Relaxed crystal structures

LaBe3N3 (Pm-3n), relaxed in r2SCAN:
{"group": "Pm-3n", "cell": {"a": 5.023}, "sites": [["La", "2a", 0, 0, 0], ["Be", "6c", 0.25, 0, 0.5], ["N", "6d", 0.25, 0.5, 0]]}

Th3AsN3 (P42/mnm), relaxed in r2SCAN:
{"group": "P4_2/mnm", "cell": {"a": 12.14, "c": 3.95}, "sites": [["Th", "4f", 0.1194, 0.1194, 0], ["Th", "8i", 0.3334, 0.8791, 0], ["As", "4f", 0.3836, 0.3836, 0], ["N", "4g", 0.3125, 0.6875, 0], ["N", "8i", 0.3289, 0.0733, 0]]}

Be3TaN3 (P-6m2), relaxed in r2SCAN:
{"group": "P-6m2", "cell": {"a": 2.896, "c": 7.624}, "sites": [["Ta", "1e", "2/3", "1/3", 0], ["N", "2g", 0, 0, 0.1912], ["Be", "2h", "1/3", "2/3", 0.2815], ["N", "1d", "1/3", "2/3", 0.5], ["Be", "1b", 0, 0, 0.5]]}

Be3ScN3 (R-3), relaxed in r2SCAN:
{"group": "R-3", "cell": {"a": 5.124, "c": 15.415}, "sites": [["Sc", "6c", 0, 0, 0.3318], ["N", "18f", 0.3489, 0.0027, 0.0944], ["Be", "18f", 0.3581, 0.0161, 0.21]]}

Th3AsN3 (R-3), relaxed in r2SCAN:
{"group": "R-3", "cell": {"a": 6.993, "c": 21.604}, "sites": [["As", "6c", 0, 0, 0.3334], ["Th", "18f", 0.3527, 0.0033, 0.099], ["N", "18f", 0.3525, 0.011, 0.2091]]}

Be3TaN3 (P-6m2), relaxed in r2SCAN:
{"group": "P-6m2", "cell": {"a": 2.876, "c": 7.789}, "sites": [["Ta", "1e", "2/3", "1/3", 0], ["N", "2g", 0, 0, 0.1882], ["Be", "2h", "1/3", "2/3", 0.2774], ["N", "1d", "1/3", "2/3", 0.5], ["Be", "1f", "2/3", "1/3", 0.5]]}

Th3AsN3 (P42/mnm), relaxed in r2SCANh:
{"group": "P4_2/mnm", "cell": {"a": 12.126, "c": 3.945}, "sites": [["Th", "4f", 0.1198, 0.1198, 0], ["Th", "8i", 0.3336, 0.8791, 0], ["As", "4f", 0.3836, 0.3836, 0], ["N", "4g", 0.3124, 0.6876, 0], ["N", "8i", 0.3291, 0.0734, 0]]}
